Relaxed point defects in SiC (P63mc)

Each is one defect in a periodic cell, named by the atoms that it adds and removes. Nearby atoms may have rearranged, and its site needn't be the most stable one. Unless it was free, the lattice is the bulk crystal's, which may come from another functional.

B in place of one C atom (BC47Si48, charge +1), loosely relaxed in HSE06:
96
Lattice="0 0 10.0677 9.2242 5.3256 0 0 10.6512 0" pbc="T T T"
B 9.142 5.3 1.823
C 1.563 2.686 1.885
C 4.609 2.661 1.882
C -0.001 5.325 1.882
C 3.055 5.346 1.876
C 6.103 5.32 1.876
C 7.697 7.944 1.873
C 1.501 8.025 1.872
C 4.611 7.989 1.88
C 6.148 10.623 1.876
C 3.095 10.665 1.882
C 7.655 13.27 1.877
Si 3.092 1.788 2.529
Si 4.594 4.437 2.52
Si 1.539 4.462 2.523
Si 3.085 7.114 2.525
Si 6.152 7.078 2.523
Si 4.631 9.75 2.524
Si 7.704 9.762 2.525
Si 6.138 12.406 2.519
Si 9.204 12.433 2.522
Si 7.618 15.035 2.546
Si 0.078 1.841 2.584
Si 1.631 9.786 2.585
C 0.011 1.793 4.436
C 3.072 1.775 4.415
C 1.534 4.441 4.407
C 4.599 4.434 4.405
C 3.073 7.103 4.404
C 6.148 7.095 4.408
C 1.553 9.766 4.431
C 4.611 9.76 4.406
C 7.687 9.763 4.404
C 6.139 12.417 4.405
C 9.218 12.428 4.407
C 7.66 15.072 4.431
Si 4.608 2.661 5.038
Si 3.069 5.324 5.036
Si 6.132 5.317 5.038
Si 9.204 5.318 5.029
Si 1.533 7.977 5.037
Si 4.611 7.986 5.036
Si 7.676 7.992 5.038
Si 6.144 10.648 5.036
Si 9.222 10.652 5.037
Si 7.67 13.302 5.039
Si 1.548 2.674 5.055
Si 3.088 10.658 5.052
C 1.541 2.669 6.926
C 4.609 2.661 6.92
C 3.071 5.327 6.918
C 6.135 5.32 6.912
C 9.221 5.323 6.906
C 1.538 7.985 6.911
C 4.611 7.986 6.918
C 7.685 7.99 6.912
C 6.149 10.646 6.918
C 3.081 10.651 6.923
C 9.221 10.65 6.919
C 7.675 13.303 6.913
Si 1.542 0.89 7.533
Si -0.001 3.551 7.547
Si 1.534 6.212 7.547
Si 4.608 6.212 7.548
Si 7.672 6.211 7.522
Si 3.075 8.874 7.544
Si 6.148 8.873 7.547
Si 7.684 11.535 7.549
Si 6.146 14.198 7.547
Si 9.215 14.188 7.521
Si 3.078 3.554 7.554
Si 4.617 11.539 7.552
C 1.552 0.896 9.408
C 0.001 3.551 9.442
C 3.073 3.552 9.446
C 1.534 6.218 9.442
C 4.609 6.211 9.439
C 7.666 6.216 9.398
C 3.077 8.875 9.44
C 6.153 8.869 9.441
C 4.613 11.536 9.445
C 7.684 11.534 9.441
C 6.147 14.198 9.439
C 9.217 14.178 9.396
Si 1.529 8.001 10.042
Si 7.694 7.973 10.044
Si 0.001 10.646 9.968
Si 1.536 2.661 10.057
Si 4.611 2.662 10.061
Si 3.071 5.33 10.056
Si 6.149 5.32 10.055
Si 4.614 7.983 10.057
Si 6.15 10.644 10.055
Si 3.072 10.651 10.052
Si 9.221 10.654 10.059
Si 7.683 13.313 10.056

B in place of one C atom (BC47Si48, atomic moments summing to 0.6 μB), loosely relaxed in HSE06:
96
Lattice="0 0 10.0677 9.2242 5.3256 0 0 10.6512 0" pbc="T T T"
C 1.562 2.689 1.882
C 4.615 2.665 1.884
C 0 5.323 1.885
C 3.066 5.341 1.882
C 6.115 5.325 1.882
B 9.183 5.312 1.857
C 1.522 8 1.88
C 4.61 7.99 1.884
C 7.689 7.973 1.881
C 6.152 10.634 1.882
C 3.1 10.661 1.881
C 7.665 13.279 1.882
Si 3.085 1.784 2.522
Si 4.598 4.44 2.517
Si 1.542 4.453 2.519
Si 3.075 7.111 2.519
Si 6.148 7.091 2.52
Si 4.623 9.759 2.519
Si 7.695 9.759 2.519
Si 6.142 12.41 2.517
Si 9.213 12.427 2.519
Si 7.636 15.051 2.539
Si 0.048 1.823 2.558
Si 1.599 9.775 2.559
C 0.005 1.793 4.436
C 3.075 1.776 4.412
C 1.537 4.443 4.409
C 4.604 4.437 4.408
C 7.664 4.425 4.434
C 3.074 7.103 4.407
C 6.15 7.099 4.411
C 1.551 9.762 4.434
C 4.614 9.762 4.409
C 7.687 9.764 4.407
C 6.144 12.42 4.408
C 9.221 12.428 4.411
Si 1.544 2.671 5.043
Si 4.611 2.663 5.035
Si 0 5.327 5.034
Si 3.073 5.327 5.035
Si 6.14 5.321 5.039
Si 9.213 5.322 5.027
Si 1.537 7.984 5.038
Si 4.613 7.988 5.034
Si 7.683 7.992 5.039
Si 6.149 10.649 5.035
Si 3.083 10.655 5.043
Si 7.677 13.308 5.039
C 1.541 2.67 6.921
C 4.613 2.663 6.92
C -0.001 5.325 6.92
C 3.074 5.327 6.92
C 6.141 5.325 6.918
C 9.223 5.325 6.913
C 1.54 7.984 6.917
C 4.611 7.989 6.92
C 7.684 7.993 6.918
C 6.149 10.649 6.919
C 3.082 10.651 6.92
C 7.681 13.306 6.918
Si 1.543 0.891 7.536
Si 0.001 3.55 7.55
Si 6.15 3.551 7.549
Si 7.68 6.215 7.535
Si 3.075 8.876 7.549
Si 9.222 14.193 7.534
Si 3.078 3.553 7.552
Si 1.537 6.211 7.551
Si 4.61 6.214 7.551
Si 6.148 8.876 7.551
Si 4.616 11.54 7.551
Si 7.687 11.536 7.551
C 1.553 0.897 9.413
C 0.002 3.55 9.443
C 3.08 3.554 9.443
C 6.151 3.551 9.441
C 1.537 6.213 9.443
C 4.609 6.216 9.441
C 7.67 6.22 9.413
C 3.075 8.877 9.443
C 6.149 8.875 9.443
C 4.618 11.541 9.443
C 7.687 11.533 9.442
C 9.221 14.181 9.411
Si 0.001 10.649 10.001
Si 1.541 2.662 10.059
Si 4.615 2.664 10.065
Si -0.001 5.325 10.065
Si 3.074 5.328 10.063
Si 6.148 5.326 10.062
Si 1.532 7.993 10.056
Si 4.612 7.988 10.064
Si 7.689 7.982 10.057
Si 6.151 10.648 10.063
Si 3.075 10.655 10.057
Si 7.685 13.311 10.062
